Relaxed surfaces of SiNi2Be6 (I41/amd)

Miller indices refer to the conventional cell with roughly a = 4.2 Å, c = 17.8 Å. A slab's termination, or an adsorbate's site, needn't be the most stable one. Unless it was free, the lattice is the bulk crystal's, which may come from another functional.

A (114) slab (60 Be, 20 Ni and 10 Si atoms), relaxed in r2SCAN with the first 33 atoms held:
90
Lattice="5.8759 0 0 2.938 10.5912 0 0 0 26.0292" pbc="T T F"
Be 5.859 4.872 10.829
Be 4.39 10.148 10.858
Ni 3.672 3.941 11.112
Be 5.876 2.851 11.268
Be 7.345 8.146 11.268
Ni 2.203 1.76 11.423
Be 5.893 0.829 11.706
Be 4.424 6.144 11.677
Si 6.61 10.387 11.879
Be 1.486 4.038 12.08
Be 2.955 9.353 12.051
Ni 5.141 8.422 12.334
Be 4.407 2.036 12.49
Be 2.938 7.331 12.49
Ni 6.61 6.241 12.645
Be 1.452 0.034 12.9
Be 2.921 5.31 12.928
Si 5.141 4.276 13.101
Be 2.921 3.242 13.273
Be 7.328 8.518 13.302
Ni 0.734 2.311 13.556
Be 2.938 1.221 13.712
Be 4.407 6.516 13.712
Ni 5.141 0.13 13.867
Be 1.486 4.514 14.122
Be 5.893 9.791 14.151
Si 3.672 8.757 14.323
Be 4.424 2.408 14.524
Be 5.893 7.723 14.496
Ni 2.203 6.792 14.779
Be 1.469 0.406 14.934
Be 5.876 5.701 14.934
Ni 3.672 4.611 15.09
Si 3.582 2.986 7.077
Be 5.731 2.18 7.204
Be 7.129 7.291 7.292
Be 5.842 0.03 7.532
Ni 1.943 1.277 7.625
Be 4.914 4.837 7.577
Be 1.369 3.484 7.881
Be 2.9 8.559 7.897
Ni 6.632 9.41 7.972
Be 4.228 1.127 8.243
Si 5.12 7.524 8.187
Be 2.981 6.496 8.276
Be 3.022 4.475 8.748
Ni 6.707 5.574 8.748
Be 4.437 9.779 8.658
Ni 5.19 3.355 9.142
Be 2.964 2.491 9.266
Be 7.431 7.771 9.268
Si 0.659 1.417 9.447
Be 2.905 0.397 9.576
Be 4.477 5.668 9.561
Ni 8.095 10.056 9.933
Be 1.477 3.703 10.025
Be 5.869 8.958 10.027
Ni 3.687 7.851 10.203
Be 4.398 1.63 10.434
Be 5.876 6.934 10.47
Si 2.248 5.902 10.628
Be 5.877 3.68 15.368
Be 7.306 9.001 15.368
Si 2.262 2.647 15.543
Be 5.881 1.616 15.721
Be 4.365 6.879 15.791
Ni 3.693 0.702 16.003
Be 1.5 4.869 16.171
Ni 5.144 9.103 16.246
Be 2.924 10.193 16.179
Be 4.456 2.88 16.59
Be 2.92 8.175 16.625
Si 6.504 7.136 16.741
Be 1.567 0.779 16.929
Be 2.901 6.096 17.045
Ni 5.163 5.157 17.116
Ni 0.905 2.976 17.408
Be 3.04 4.11 17.453
Be 7.32 9.371 17.536
Be 3.006 2.07 17.939
Si 5.102 1.01 18.029
Be 4.229 7.414 17.95
Ni 3.678 9.749 18.225
Be 2.88 0.01 18.326
Be 7.141 5.083 18.269
Be 5.035 3.478 18.5
Ni 7.789 7.402 18.533
Be 5.723 8.564 18.688
Be 1.237 1.286 18.897
Be 5.814 6.478 18.924

A (211) slab (72 Be, 24 Ni and 12 Si atoms), relaxed in r2SCAN with the first 41 atoms held:
108
Lattice="9.2907 0 0 2.7872 8.8606 0 0 0 24.8532" pbc="T T F"
Be 6.482 3.342 10.472
Ni 5.574 5.637 10.686
Be 1.858 0.39 10.772
Be 3.252 4.82 10.772
Be 7.897 4.82 10.772
Ni 10.22 4.003 10.858
Be 9.313 6.298 11.072
Ni 8.362 8.482 11.32
Be 4.667 3.437 11.374
Be 6.05 7.871 11.406
Be 10.673 7.866 11.363
Si 3.716 7.108 11.465
Be 9.291 0.487 11.696
Si 8.362 2.727 11.927
Be 1.405 1.969 12.029
Be 6.028 1.964 11.985
Be 7.411 6.398 12.018
Ni 3.716 1.352 12.072
Be 2.765 3.537 12.319
Ni 1.858 5.831 12.534
Be 7.433 0.584 12.62
Be 4.181 5.015 12.62
Be 8.826 5.015 12.62
Ni 6.503 4.198 12.706
Be 5.596 6.493 12.92
Be 10.242 3.632 13.222
Be 6.957 8.061 13.211
Ni 4.645 8.677 13.168
Si 9.291 7.303 13.313
Be 11.624 8.066 13.254
Be 5.574 0.682 13.544
Be 2.312 2.159 13.833
Si 4.645 2.921 13.775
Ni 9.291 1.547 13.92
Be 6.979 2.163 13.877
Be 3.694 6.593 13.866
Be 8.34 3.732 14.167
Ni 7.433 6.026 14.382
Be 3.716 0.779 14.468
Be 5.11 5.21 14.468
Be 9.755 5.21 14.468
Be 0.197 0.122 7.207
Be 5.825 4.181 7.197
Be 10.433 4.828 7.172
Ni 3.508 5.255 7.259
Be 7.435 5.858 7.317
Ni 8.128 3.724 7.432
Be 2.794 3.117 7.569
Be 8.915 7.309 7.625
Be 4.327 7.535 7.598
Si 11.314 6.922 7.663
Ni 6.64 7.988 7.849
Be 7.52 0.104 7.954
Be 4.148 1.561 8.154
Be 5.502 5.98 8.228
Be 8.784 1.648 8.276
Si 6.525 2.294 8.266
Ni 1.917 0.942 8.441
Be 10.141 3.168 8.491
Be 5.611 0.194 8.809
Be 2.284 4.635 8.935
Ni 9.227 5.434 8.932
Ni 4.579 3.794 9.029
Be 6.913 4.633 8.955
Be 3.721 6.15 9.232
Be 5.121 7.672 9.494
Be 9.799 7.683 9.539
Be 8.37 3.23 9.556
Si 7.452 6.874 9.616
Ni 2.821 8.309 9.557
Be 3.748 0.284 9.814
Si 2.777 2.527 10.003
Be 5.133 1.782 10.146
Be 9.76 1.757 10.091
Be 11.128 6.222 10.168
Ni 7.447 1.143 10.263
Ni 2.809 4.408 14.562
Be 11.158 6.706 14.793
Ni 7.403 0.026 14.902
Be 6.53 3.823 15.095
Si 5.547 7.47 15.142
Be 7.889 8.245 15.115
Be 3.213 8.263 15.073
Be 1.84 0.879 15.391
Si 10.209 3.153 15.594
Ni 5.577 1.672 15.674
Be 7.885 2.342 15.652
Be 3.272 2.366 15.754
Be 9.261 6.791 15.759
Be 4.688 3.88 16.115
Ni 3.778 6.236 16.212
Be 9.28 1 16.324
Ni 8.432 4.587 16.31
Be 6.094 5.369 16.445
Be 10.764 5.471 16.441
Ni 3.608 0.164 16.683
Be 7.421 6.876 16.661
Si 11.054 7.813 16.908
Be 2.852 4.034 17.05
Be 8.679 8.557 16.95
Be 4.148 8.499 17.051
Be 7.356 1.077 17.166
Ni 1.795 1.984 17.357
Si 6.57 3.238 17.39
Be 4.338 2.134 17.496
Be 5.548 7.097 17.474
Be 8.781 2.627 17.556
Be 10.219 3.989 17.79

A (105) slab (96 Be, 32 Ni and 16 Si atoms), relaxed in r2SCAN:
144
Lattice="8.3098 0 0 -2.0775 13.6214 0 0 0 24.7314" pbc="T T F"
Be -1.043 9.339 7.085
Be 1.044 4.395 7.405
Be 5.189 4.396 7.406
Si 3.115 5.472 7.445
Si 7.274 5.431 7.452
Be 2.063 10.932 7.533
Be 4.171 10.928 7.533
Be -0.02 11.058 7.461
Be 6.251 11.057 7.464
Ni 3.116 3.124 7.854
Ni 7.272 3.111 7.858
Be 1.077 12.838 7.974
Be 5.156 12.836 7.975
Be 3.12 7.742 8.128
Be -0.036 0.976 8.222
Be 2.113 0.974 8.225
Be 4.121 1.002 8.214
Be 6.264 1 8.211
Be -1.04 7.622 8.206
Ni 0.942 9.117 8.374
Ni 5.289 9.114 8.38
Ni 1.053 6.451 8.483
Ni 5.181 6.452 8.487
Be 1.042 2.71 8.689
Be 5.191 2.717 8.696
Ni 3.118 12.433 8.994
Ni -1.041 12.488 9.057
Be 0.995 11.285 9.249
Be 0.034 4.475 9.302
Be 2.05 4.486 9.296
Be 4.184 4.489 9.295
Be 6.2 4.477 9.301
Si 3.116 9.905 9.265
Si -1.038 9.99 9.346
Be 5.237 11.283 9.25
Be 3.115 6.198 9.66
Be 7.272 6.171 9.691
Be 1.037 1.023 10.037
Be 5.194 1.008 10.025
Si 7.269 2.349 10.003
Si 3.117 2.356 9.999
Be 2.05 7.913 10.02
Be 4.181 7.912 10.032
Be 0.022 7.883 10.066
Be 6.212 7.883 10.075
Ni 1.045 13.493 10.298
Ni 5.187 13.499 10.295
Be 1.027 9.654 10.615
Be 5.205 9.655 10.619
Ni 1.041 5.9 11.034
Ni 5.192 5.902 11.041
Be 0.002 11.397 11.045
Be 2.081 11.389 11.013
Be 4.153 11.391 11.01
Be 6.227 11.4 11.043
Ni 1.037 3.257 11.067
Ni 5.195 3.258 11.068
Be 3.118 4.619 11.068
Be 7.269 4.602 11.072
Be -1.043 13.14 11.423
Be 3.12 13.131 11.411
Ni -1.039 9.29 11.73
Ni 3.117 9.299 11.712
Be 0.019 1.287 11.893
Be 2.059 1.289 11.89
Be 4.175 1.285 11.886
Be 6.212 1.283 11.889
Be 1.048 8.094 11.902
Be 5.186 8.101 11.92
Si 3.118 6.823 12.014
Si 7.269 6.81 12.035
Be 3.121 3.009 12.36
Be 7.266 3.003 12.371
Si 1.04 12.823 12.696
Si 5.192 12.81 12.717
Be 0.019 4.723 12.841
Be 2.059 4.725 12.838
Be 4.175 4.729 12.842
Be 6.212 4.727 12.845
Be -1.048 11.54 12.829
Be 3.123 11.532 12.811
Ni 1.039 10.344 13.001
Ni 5.193 10.334 13.019
Be 1.043 6.493 13.309
Be 5.19 6.502 13.32
Ni 1.037 0.112 13.697
Ni 5.196 0.11 13.691
Be 3.118 1.409 13.66
Be 7.269 1.393 13.664
Ni 1.04 2.755 13.664
Ni 5.192 2.754 13.663
Be -0.002 8.236 13.686
Be 2.083 8.233 13.689
Be 4.157 8.242 13.721
Be 6.229 8.244 13.718
Be -1.027 9.979 14.117
Be 3.105 9.978 14.113
Ni 3.123 6.134 14.437
Ni 7.265 6.14 14.433
Si 3.118 3.662 14.729
Si 7.27 3.656 14.732
Be 1.04 4.989 14.694
Be 5.193 5.003 14.706
Be 4.129 11.721 14.7
Be 6.26 11.72 14.711
Be -0.022 11.75 14.665
Be 2.098 11.75 14.656
Be 1.038 13.462 15.04
Be 5.194 13.435 15.072
Be 0.028 1.525 15.435
Be 2.044 1.537 15.429
Be 4.188 1.535 15.431
Be 6.204 1.523 15.436
Si 1.038 9.643 15.386
Be -0.995 8.349 15.482
Be 3.073 8.351 15.481
Si 5.194 9.728 15.467
Ni 1.041 7.145 15.674
Ni 5.192 7.2 15.737
Be 1.036 3.302 16.042
Be 5.196 3.295 16.036
Ni -1.053 13.182 16.249
Ni 3.129 13.181 16.245
Ni -0.942 10.516 16.358
Ni 3.021 10.52 16.351
Be -0.035 5.038 16.506
Be 2.113 5.036 16.509
Be 4.123 5.011 16.521
Be 6.267 5.01 16.517
Be 1.04 12.011 16.525
Be 5.19 11.891 16.604
Be 3.154 6.797 16.756
Be 7.233 6.795 16.757
Ni 3.115 2.901 16.873
Ni 7.271 2.888 16.877
Be 4.139 8.706 17.199
Be 6.247 8.701 17.198
Si 7.272 0.539 17.287
Si 3.114 0.58 17.279
Be 1.033 1.617 17.326
Be 5.198 1.615 17.325
Be 0.02 8.576 17.27
Be 2.059 8.576 17.268
Be 1.043 10.294 17.646

A (112) slab (96 Be, 32 Ni and 16 Si atoms), relaxed in r2SCAN:
144
Lattice="9.2887 0 0 0 11.7519 0 0 0 25.1286" pbc="T T F"
Si 7.268 0.635 7.077
Be 4.387 0.743 7.098
Be 9.032 2.195 7.098
Si 2.624 2.303 7.077
Be 1.964 0.12 7.385
Be 6.608 2.818 7.385
Be 1.91 5.847 7.522
Be 6.554 8.843 7.522
Be 8.028 4.244 7.821
Be 3.347 4.432 7.827
Be 7.992 10.258 7.827
Be 3.384 10.446 7.821
Ni 1.01 3.804 8.079
Ni 5.696 4.818 8.114
Ni 1.051 9.872 8.114
Ni 5.655 10.886 8.079
Be 9.222 0.119 8.22
Be 4.577 2.819 8.22
Be 9.28 5.962 8.28
Be 4.636 8.728 8.28
Be 5.936 7.184 8.635
Be 1.292 7.506 8.635
Be 5.906 1.362 8.803
Be 1.261 1.576 8.803
Ni 3.638 6.497 8.873
Ni 8.282 8.192 8.873
Ni 3.612 0.723 9.056
Ni 8.257 2.215 9.056
Be 7.442 5.875 9.199
Be 2.798 8.815 9.199
Be 7.441 0.029 9.346
Be 2.797 2.909 9.346
Be 4.22 4.343 9.74
Be 8.865 10.346 9.74
Si 6.524 3.61 9.797
Be 8.839 4.452 9.762
Si 1.872 5.164 9.788
Si 6.516 9.526 9.788
Be 4.195 10.238 9.762
Si 1.879 11.08 9.797
Be 5.57 5.863 10.163
Be 0.925 8.827 10.163
Be 0.901 2.949 10.26
Be 5.546 11.741 10.26
Be 7.002 7.338 10.591
Be 2.358 7.352 10.591
Be 6.963 1.448 10.743
Be 2.318 1.49 10.743
Ni 0.072 6.633 10.709
Ni 4.716 8.057 10.709
Ni 0.083 0.743 10.791
Ni 4.727 2.195 10.791
Be 3.723 5.855 11.128
Be 8.367 8.835 11.128
Be 8.348 2.955 11.216
Be 3.703 11.735 11.216
Ni 2.697 3.659 11.635
Be 0.43 4.44 11.647
Be 5.09 4.372 11.63
Ni 7.358 5.151 11.602
Ni 2.714 9.539 11.602
Be 5.075 10.25 11.647
Be 0.446 10.318 11.63
Ni 7.341 11.031 11.635
Be 1.886 5.86 12.095
Be 6.53 8.83 12.095
Be 1.867 0 12.152
Be 6.512 2.938 12.152
Si 5.581 6.601 12.511
Be 3.26 7.35 12.502
Be 7.904 7.34 12.502
Si 0.936 8.089 12.511
Si 5.564 0.725 12.618
Be 3.241 1.464 12.626
Be 7.885 1.474 12.626
Si 0.92 2.213 12.618
Be 4.615 2.954 13.034
Be 9.278 5.876 12.977
Be 4.634 8.814 12.977
Be 9.259 11.736 13.034
Ni 8.431 3.663 13.527
Be 1.411 4.442 13.498
Be 6.071 4.374 13.481
Ni 3.804 5.155 13.494
Ni 8.448 9.535 13.494
Be 6.055 10.248 13.498
Be 1.426 10.316 13.481
Ni 3.787 11.027 13.527
Be 7.442 5.859 13.913
Be 2.798 8.831 13.913
Be 2.778 2.959 14.001
Be 7.422 11.731 14.001
Ni 1.774 6.619 14.337
Ni 6.418 8.071 14.337
Ni 1.785 0.757 14.419
Ni 6.429 2.181 14.419
Be 4.183 7.324 14.385
Be 8.827 7.366 14.385
Be 4.143 1.462 14.538
Be 8.787 1.476 14.538
Be 5.599 5.865 14.869
Be 0.955 8.824 14.869
Be 0.931 2.951 14.966
Be 5.576 11.739 14.966
Si 4.629 3.65 15.34
Si 9.266 5.204 15.332
Si 4.621 9.486 15.332
Si 9.273 11.04 15.34
Be 6.951 4.362 15.366
Be 2.281 4.471 15.388
Be 6.925 10.219 15.388
Be 2.306 10.327 15.366
Be 3.704 5.905 15.783
Be 8.349 8.785 15.783
Be 3.703 -0.001 15.929
Be 8.347 2.939 15.929
Ni 7.533 6.599 16.072
Ni 2.889 8.091 16.072
Ni 7.507 0.621 16.255
Ni 2.863 2.316 16.255
Be 5.24 7.237 16.326
Be 0.595 7.452 16.326
Be 5.209 1.308 16.493
Be 0.565 1.63 16.493
Be 1.865 0.086 16.849
Be 6.509 2.852 16.849
Be 1.924 5.995 16.909
Be 6.568 8.695 16.909
Ni 0.805 3.996 17.015
Ni 5.491 5.01 17.05
Ni 0.846 9.68 17.05
Ni 5.45 10.694 17.015
Be 3.153 4.382 17.302
Be 7.762 4.57 17.308
Be 3.117 10.12 17.308
Be 7.798 10.308 17.302
Be 4.591 2.967 17.606
Be 9.235 11.723 17.606
Be 9.181 5.996 17.744
Be 4.537 8.694 17.744
Be 6.758 6.619 18.031
Be 2.113 8.071 18.031
Si 3.877 6.511 18.052
Si 8.521 8.179 18.052
